Relaxed structures from a DFT study of Al on N's site in a stack of monoclinic ZrO2(010) between TiN(001) electrodes

They can include metastable forms and reference structures, such as a clean host or a free molecule. Learned potentials proposed many of the starting structures, and made any amorphous part.

A periodic cell (AlN59O112Ti60Zr56, net moment 0.4 μB), relaxed in r2SCAN:
288
Lattice="10.6607 0 0 3.6445 10.1684 0 0.1102 0.0105 29.9772" pbc="T T T"
Ti 3.043 0.643 0.046
Ti 9.547 1.484 0.009
Ti 5.483 2.394 0.03
N 5.77 4.439 0.047
Ti 3.698 4.872 0.042
N 12.256 5.277 0.029
Ti 10.185 5.758 0.029
N 10.533 7.817 0.043
Ti 4.387 9.06 0.001
N 7.506 1.917 0.057
Ti 7.802 4.022 0.068
Ti 6.08 6.546 0.053
Ti 12.577 7.3 0.07
Ti 8.448 8.203 0.067
N 6.383 8.69 0.054
Ti 10.804 9.983 0.077
Ti 9.9 3.573 2.041
Ti 12.895 9.528 2.042
Ti 5.128 0.204 2.097
N 3.044 0.638 2.09
Ti 0.978 1.051 2.099
N 9.575 1.472 2.087
Ti 7.51 1.902 2.136
N 5.429 2.328 2.11
Ti 3.348 2.765 2.074
N 1.297 3.161 2.077
N 7.83 4.02 2.088
Ti 5.743 4.431 2.139
N 3.677 4.861 2.107
Ti 12.263 5.278 2.122
N 10.197 5.705 2.091
Ti 8.129 6.146 2.111
N 6.064 6.557 2.107
Ti 4.001 6.967 2.117
N 12.59 7.396 2.115
Ti 10.53 7.817 2.124
N 8.45 8.258 2.12
Ti 6.369 8.692 2.121
N 4.309 9.099 2.076
N 10.834 9.945 2.135
N 5.114 0.2 4.205
Ti 3.038 0.641 4.2
N 0.972 1.047 4.202
Ti 9.57 1.464 4.224
N 7.495 1.891 4.225
Ti 5.416 2.325 4.222
N 3.356 2.74 4.218
Ti 1.282 3.165 4.225
N 9.881 3.584 4.189
Ti 7.82 4.003 4.215
N 5.745 4.432 4.229
Ti 3.672 4.834 4.212
N 12.262 5.281 4.226
Ti 10.193 5.699 4.208
N 8.128 6.127 4.203
Ti 6.064 6.544 4.203
N 3.988 6.972 4.192
Ti 12.573 7.414 4.214
N 10.508 7.823 4.232
Ti 8.445 8.252 4.21
N 6.372 8.674 4.214
Ti 4.292 9.1 4.215
N 12.896 9.518 4.218
Ti 10.845 9.933 4.234
Ti 5.098 0.197 6.29
N 3.028 0.612 6.327
Ti 0.954 1.041 6.258
N 9.561 1.463 6.344
Ti 7.502 1.864 6.311
N 5.42 2.307 6.326
N 1.275 3.166 6.318
Ti 9.872 3.585 6.328
N 7.807 3.991 6.313
Ti 5.74 4.443 6.339
N 3.664 4.854 6.306
Ti 12.256 5.28 6.334
N 10.19 5.699 6.312
Ti 8.129 6.114 6.287
N 6.053 6.55 6.29
Ti 3.978 6.974 6.256
N 12.567 7.4 6.324
Ti 10.491 7.824 6.346
N 8.429 8.248 6.306
Ti 6.366 8.657 6.317
N 4.299 9.085 6.311
N 10.822 9.936 6.324
Ti 3.329 2.716 6.378
Ti 12.91 9.521 6.385
Ti 3.691 4.912 8.347
Ti 6.084 6.598 8.349
N 3.986 6.937 8.349
N 5.08 0.185 8.41
Ti 3.103 0.554 8.368
Ti 9.453 1.527 8.404
Ti 5.434 2.238 8.365
Ti 1.241 3.308 8.366
Ti 7.848 3.976 8.368
Ti 10.117 5.667 8.374
N 8.118 6.109 8.37
Ti 12.595 7.376 8.377
Ti 8.358 8.272 8.358
Ti 4.304 8.892 8.369
Ti 10.777 9.954 8.366
N 7.478 1.861 8.508
N 3.305 2.704 8.47
N 9.869 3.577 8.472
N 5.753 4.428 8.485
N 10.469 7.82 8.501
N 6.343 8.689 8.522
N 12.265 5.308 8.557
N 12.953 9.542 8.571
O 6.12 6.625 10.43
O 4.33 8.836 10.389
O 2.347 0.755 10.505
O 1.243 3.215 10.515
O 3.696 4.683 10.456
O 10.223 5.679 10.478
O 8.271 8.335 10.538
O 10.966 9.842 10.497
O 9.618 1.534 10.589
Zr 3.371 2.571 10.608
O 7.728 3.709 10.564
O 5.428 2.413 10.682
Zr 5.863 4.709 10.653
O 12.433 7.442 10.664
Zr 10.176 7.846 10.652
Zr 13.159 9.442 10.836
Zr 12.377 5.404 10.884
Zr 6.275 8.616 11.037
Al 0.774 1.444 11.22
Zr 7.212 1.569 11.26
Zr 9.577 3.847 11.518
O 10.998 2.505 12.632
O 5.601 4.68 12.732
O 10.976 4.969 12.675
O 2.725 5.363 12.746
O 10.454 7.721 12.725
O 6.089 0.713 12.802
O 3.091 2.51 12.783
O 8.398 5.078 12.789
O 5.431 7.566 12.766
O 6.944 9.707 12.777
O 12.348 9.88 12.763
O 8.261 2.493 12.858
Zr 4.375 1.213 13.727
Zr 4.317 6.059 13.748
Zr 9.927 1.135 13.768
Zr 9.687 6.169 13.907
Zr 1.611 3.831 13.953
Zr 7.005 3.987 14.112
Zr 5.713 8.967 14.247
Zr 10.918 9.198 14.165
O 5.128 2.812 14.77
O 4.01 7.817 14.863
O 9.332 7.923 14.93
O 10.409 2.807 14.983
O 0.757 0.209 15.141
O 2.942 5.145 15.229
O 3.473 0.18 15.3
O 8.756 0.221 15.312
O 5.596 5.262 15.265
O 8.235 5.272 15.313
O 10.923 5.251 15.268
O 6.117 0.206 15.421
O 2.387 2.688 15.49
O 11.974 7.885 15.508
O 6.688 7.862 15.647
O 7.633 2.804 15.659
Zr 4.106 3.783 16.27
Zr 13.68 8.946 16.261
Zr 9.408 3.793 16.378
Zr 8.399 8.986 16.39
Zr 2.117 1.096 16.778
Zr 7.452 1.088 16.838
Zr 6.721 6.139 16.825
Zr 12.036 6.173 16.78
O 3.047 7.249 17.445
O 3.88 2.116 17.481
O 8.377 7.258 17.537
O 9.197 2.127 17.55
O 4.336 9.844 17.739
O 5.246 4.748 17.81
O 10.58 4.786 17.832
O 2.575 4.757 17.895
O 9.658 9.845 17.916
O 6.984 9.866 17.938
O 7.911 4.765 17.965
O 12.33 9.84 17.952
O 1.178 2.172 18.198
O 6.517 2.166 18.281
O 5.701 7.202 18.255
O 11.05 7.236 18.25
Zr 3.972 6.112 18.91
Zr 10.149 1.016 18.97
Zr 4.801 1.067 19.005
Zr 9.329 6.14 18.97
Zr 6.598 3.879 19.417
Zr 11.934 3.875 19.381
Zr 5.75 8.929 19.376
Zr 11.053 8.971 19.43
O 4.848 2.808 20.092
O 10.188 2.766 20.09
O 3.981 7.856 20.057
O 9.334 7.858 20.147
O 0.903 0.159 20.419
O 2.675 5.275 20.439
O 3.55 0.149 20.509
O 6.205 0.181 20.542
O 8.872 0.154 20.541
O 10.687 5.238 20.496
O 5.346 5.268 20.502
O 8.03 5.257 20.484
O 2.205 2.757 20.797
O 7.484 2.783 20.906
O 6.679 7.872 20.869
O 11.933 7.867 20.91
Zr 9.244 3.81 21.544
Zr 3.883 3.877 21.535
Zr 13.727 8.863 21.523
Zr 8.392 8.915 21.595
Zr 2.143 1.02 21.992
Zr 6.623 6.128 22.007
Zr 11.897 6.123 22.033
Zr 7.457 1.095 22.113
O 3.812 2.189 22.691
O 2.883 7.237 22.74
O 9.167 2.146 22.753
O 8.297 7.247 22.855
O 4.288 9.82 22.907
O 10.487 4.691 23.016
O 9.597 9.946 23.02
O 2.494 4.698 23.094
O 5.17 4.718 23.068
O 7.786 4.739 23.15
O 1.08 2.164 23.298
O 5.497 7.221 23.281
O 6.967 9.943 23.335
O 10.89 7.158 23.515
O 12.195 9.958 23.49
O 6.51 2.21 23.6
Zr 10.25 0.995 24.12
Zr 4.796 1.265 24.219
Zr 9.244 5.862 24.2
Zr 3.868 6.092 24.166
Zr 12.028 3.709 24.65
Zr 5.78 8.693 24.633
Zr 10.622 8.897 24.575
Zr 6.382 4.084 24.748
O 1.067 0.125 25.432
O 4.093 7.692 25.481
O 10.417 2.388 25.62
O 5.055 2.759 25.59
O 10.635 4.846 25.636
O 5.17 5.396 25.641
O 2.363 5.563 25.563
O 9.245 10.108 25.618
O 2.553 2.477 25.688
O 9.684 7.277 25.719
O 7.995 4.984 25.768
O 7.033 7.827 25.789
O 11.989 8.598 25.98
Zr 11.535 6.565 26.563
Zr 1.218 1.006 27.237
Zr 8.05 6.669 27.235
Zr 4.341 6.769 27.317
Zr 3.721 3.004 27.367
Zr 10.029 3.6 27.449
Zr 5.351 0.185 27.719
O 3.206 0.861 27.782
Zr 12.848 9.457 27.801
O 9.852 1.383 27.868
O 1.371 3.098 27.878
O 10.149 5.722 27.887
O 12.919 7.294 27.929
O 4.334 9.163 27.87
O 5.479 2.244 28.011
O 3.795 4.906 27.951
O 6.191 6.57 28.002
O 8.586 8.39 28.027
O 10.95 10.095 27.983
N 9.976 3.612 29.804
N 1.109 1.046 29.913
N 3.475 2.793 29.885
N 8.237 6.152 29.891
N 4.133 6.986 29.904
N 13.006 9.51 29.922
N 5.218 0.228 29.95
Ti 1.386 3.245 29.959

A periodic cell (N60O112Ti60Zr56, net moment 0.4 μB), relaxed in r2SCAN:
288
Lattice="10.6607 0 0 3.6445 10.1684 0 0.1102 0.0105 29.9772" pbc="T T T"
Ti 3.007 0.681 0.045
Ti 9.52 1.518 0.02
Ti 5.453 2.429 0.034
N 12.22 5.316 0.041
Ti 10.154 5.79 0.034
Ti 4.352 9.104 0.01
N 7.469 1.957 0.062
Ti 7.768 4.062 0.078
N 5.734 4.477 0.058
Ti 3.66 4.908 0.052
Ti 6.045 6.585 0.059
Ti 12.544 7.332 0.081
N 10.499 7.85 0.052
Ti 8.413 8.238 0.067
N 6.349 8.726 0.054
Ti 10.771 10.025 0.084
Ti 9.858 3.614 2.045
Ti 5.085 0.247 2.1
N 3.005 0.681 2.086
Ti 0.939 1.096 2.092
N 9.534 1.517 2.096
Ti 7.468 1.945 2.146
N 5.387 2.37 2.111
Ti 3.309 2.809 2.084
N 1.255 3.204 2.087
N 7.789 4.063 2.097
Ti 5.701 4.471 2.147
N 3.635 4.905 2.118
Ti 12.22 5.316 2.137
N 10.156 5.746 2.103
Ti 8.091 6.19 2.12
N 6.025 6.6 2.113
Ti 3.962 7.011 2.122
N 12.55 7.437 2.123
Ti 10.491 7.86 2.129
N 8.412 8.3 2.123
Ti 6.332 8.733 2.125
N 4.27 9.142 2.081
Ti 12.853 9.574 2.057
N 10.793 9.988 2.137
N 5.063 0.25 4.202
Ti 2.984 0.689 4.19
N 0.923 1.097 4.196
Ti 9.525 1.521 4.22
N 7.45 1.941 4.231
Ti 5.37 2.376 4.23
N 3.304 2.792 4.216
Ti 1.231 3.215 4.228
N 9.833 3.634 4.216
Ti 7.777 4.055 4.23
N 5.695 4.483 4.235
Ti 3.622 4.892 4.224
N 12.214 5.329 4.24
Ti 10.147 5.74 4.23
N 8.081 6.176 4.212
Ti 6.013 6.595 4.214
N 3.943 7.026 4.205
Ti 12.53 7.458 4.225
N 10.465 7.87 4.237
Ti 8.399 8.296 4.213
N 6.325 8.723 4.206
Ti 4.246 9.154 4.205
N 12.85 9.569 4.215
Ti 10.798 9.984 4.234
Ti 5.056 0.251 6.286
N 2.975 0.669 6.297
Ti 0.899 1.111 6.301
N 9.5 1.523 6.344
Ti 7.428 1.923 6.322
N 5.36 2.366 6.329
N 1.217 3.222 6.333
N 7.749 4.051 6.325
Ti 5.672 4.493 6.346
N 3.606 4.911 6.326
N 10.136 5.753 6.335
Ti 8.078 6.17 6.302
N 6 6.608 6.304
Ti 3.918 7.029 6.279
N 12.521 7.457 6.343
N 8.381 8.296 6.313
Ti 6.318 8.727 6.294
N 4.246 9.152 6.308
N 10.772 9.992 6.322
Ti 3.28 2.778 6.362
Ti 9.818 3.638 6.388
Ti 12.206 5.343 6.35
Ti 10.452 7.878 6.356
Ti 12.846 9.573 6.364
N 5.039 0.244 8.378
Ti 2.966 0.588 8.362
N 0.89 1.11 8.376
Ti 9.492 1.526 8.422
Ti 5.348 2.279 8.372
Ti 11.817 3.195 8.398
Ti 7.741 4.05 8.376
Ti 3.593 4.999 8.368
Ti 10.081 5.744 8.391
N 8.06 6.17 8.367
Ti 6.006 6.678 8.356
N 3.925 7.028 8.366
Ti 12.588 7.478 8.402
Ti 8.32 8.331 8.363
Ti 4.275 9.122 8.377
Ti 10.728 10.027 8.362
N 7.385 1.917 8.488
N 3.257 2.761 8.48
N 5.659 4.512 8.47
N 10.426 7.882 8.509
N 6.309 8.718 8.475
N 9.78 3.644 8.619
N 12.215 5.378 8.552
N 12.869 9.58 8.565
O 2.918 0.575 10.421
O 6.042 6.677 10.409
O 4.339 9.012 10.411
O 5.262 2.54 10.509
O 11.828 3.403 10.538
O 7.602 3.793 10.508
O 3.587 4.752 10.491
O 10.228 5.765 10.499
O 8.271 8.327 10.528
O 10.886 9.917 10.464
O 9.283 1.588 10.574
Zr 3.105 2.515 10.637
O 12.437 7.557 10.621
Zr 5.72 4.759 10.655
Zr 10.201 7.941 10.666
Zr 9.609 3.758 11.014
Zr 12.348 5.492 10.983
Zr 6.285 8.707 11.048
Zr 13.216 9.674 10.957
Zr 7.079 1.671 11.144
O 0.187 0.325 12.572
O 10.897 4.525 12.633
O 5.866 1.111 12.674
O 8.304 2.545 12.746
O 5.512 4.621 12.745
O 10.532 7.504 12.714
O 2.939 2.635 12.808
O 8.244 5.125 12.751
O 2.612 5.552 12.849
O 5.401 7.585 12.789
O 6.901 9.748 12.831
O 12.04 9.866 12.755
Zr 4.248 1.318 13.723
Zr 9.631 1.198 13.758
Zr 9.661 5.968 13.791
Zr 4.357 6.075 13.766
Zr 7.03 3.926 14.039
Zr 1.693 3.89 14.069
Zr 11.066 8.883 14.266
Zr 5.751 8.952 14.309
O 10.56 2.762 14.749
O 5.209 2.748 14.866
O 9.422 7.716 14.947
O 4.109 7.744 14.97
O 3.607 0.12 15.339
O 8.91 0.051 15.316
O 2.995 5.088 15.278
O 8.294 5.114 15.303
O 5.652 5.223 15.267
O 10.98 5.175 15.263
O 6.3 0.014 15.378
O 0.925 0.094 15.394
O 2.502 2.601 15.498
O 7.85 2.602 15.469
O 12.129 7.74 15.557
O 6.79 7.79 15.623
Zr 4.187 3.721 16.32
Zr 9.516 3.701 16.304
Zr 8.503 8.888 16.349
Zr 13.831 8.889 16.36
Zr 2.224 1 16.825
Zr 7.544 0.997 16.801
Zr 6.791 6.076 16.821
Zr 12.112 6.077 16.821
O 9.327 2.035 17.466
O 3.975 2.064 17.527
O 3.106 7.171 17.528
O 8.445 7.175 17.538
O 5.333 4.689 17.834
O 10.65 4.692 17.812
O 2.655 4.675 17.927
O 7.998 4.663 17.93
O 4.418 9.751 17.887
O 9.742 9.776 17.894
O 7.081 9.78 17.957
O 12.403 9.783 17.958
O 1.254 2.102 18.218
O 6.627 2.099 18.239
O 5.779 7.142 18.261
O 11.109 7.155 18.256
Zr 4.057 6.048 18.949
Zr 4.893 0.985 19.005
Zr 10.217 0.964 18.995
Zr 9.394 6.055 18.956
Zr 6.679 3.806 19.409
Zr 12.006 3.803 19.397
Zr 5.821 8.874 19.401
Zr 11.121 8.899 19.43
O 4.941 2.731 20.101
O 10.242 2.713 20.091
O 4.079 7.777 20.116
O 9.4 7.785 20.143
O 0.964 0.104 20.467
O 3.62 0.086 20.519
O 6.282 0.108 20.535
O 8.939 0.091 20.548
O 2.746 5.213 20.463
O 5.424 5.189 20.519
O 8.093 5.19 20.473
O 10.753 5.172 20.502
O 2.274 2.694 20.807
O 7.559 2.715 20.903
O 6.754 7.802 20.887
O 12.006 7.801 20.906
Zr 3.955 3.809 21.539
Zr 13.793 8.807 21.543
Zr 9.303 3.759 21.553
Zr 8.46 8.841 21.588
Zr 2.202 0.962 22.015
Zr 6.674 6.069 22.024
Zr 11.955 6.071 22.045
Zr 7.523 1.038 22.117
O 3.868 2.136 22.7
O 9.227 2.093 22.756
O 2.924 7.189 22.766
O 8.352 7.189 22.867
O 4.347 9.756 22.942
O 10.532 4.644 23.035
O 9.653 9.895 23.014
O 2.547 4.646 23.107
O 5.218 4.663 23.086
O 7.834 4.684 23.166
O 1.131 2.115 23.31
O 5.545 7.164 23.293
O 7.023 9.892 23.348
O 10.935 7.107 23.527
O 12.249 9.905 23.491
O 6.576 2.155 23.611
Zr 10.301 0.944 24.131
Zr 4.86 1.207 24.213
Zr 9.278 5.817 24.219
Zr 3.912 6.04 24.184
Zr 12.046 3.689 24.647
Zr 5.816 8.657 24.634
Zr 10.655 8.85 24.575
Zr 6.413 4.031 24.771
O 1.127 0.103 25.445
O 4.135 7.659 25.489
O 10.445 2.344 25.632
O 5.071 2.699 25.585
O 2.375 5.556 25.566
O 9.273 10.058 25.624
O 2.548 2.49 25.719
O 10.656 4.814 25.658
O 5.19 5.331 25.665
O 9.713 7.247 25.726
O 8.029 4.928 25.801
O 7.076 7.774 25.771
O 12.008 8.591 25.994
Zr 11.55 6.547 26.58
Zr 1.198 1.036 27.231
Zr 8.055 6.66 27.254
Zr 4.324 6.788 27.345
Zr 3.716 3.028 27.37
Zr 9.997 3.604 27.446
Zr 5.327 0.2 27.716
O 3.187 0.891 27.791
Zr 12.822 9.482 27.81
O 9.814 1.415 27.874
O 1.336 3.134 27.885
O 10.138 5.734 27.896
O 12.902 7.315 27.949
O 4.298 9.194 27.873
O 5.464 2.271 28.02
O 3.763 4.932 27.967
O 6.178 6.6 28.008
O 8.561 8.406 28.024
O 10.925 10.125 27.989
N 9.939 3.645 29.816
N 5.187 0.26 29.947
N 1.073 1.085 29.901
N 3.444 2.828 29.89
N 8.206 6.185 29.894
N 4.102 7.019 29.909
N 12.97 9.543 29.931
Ti 1.346 3.273 29.964
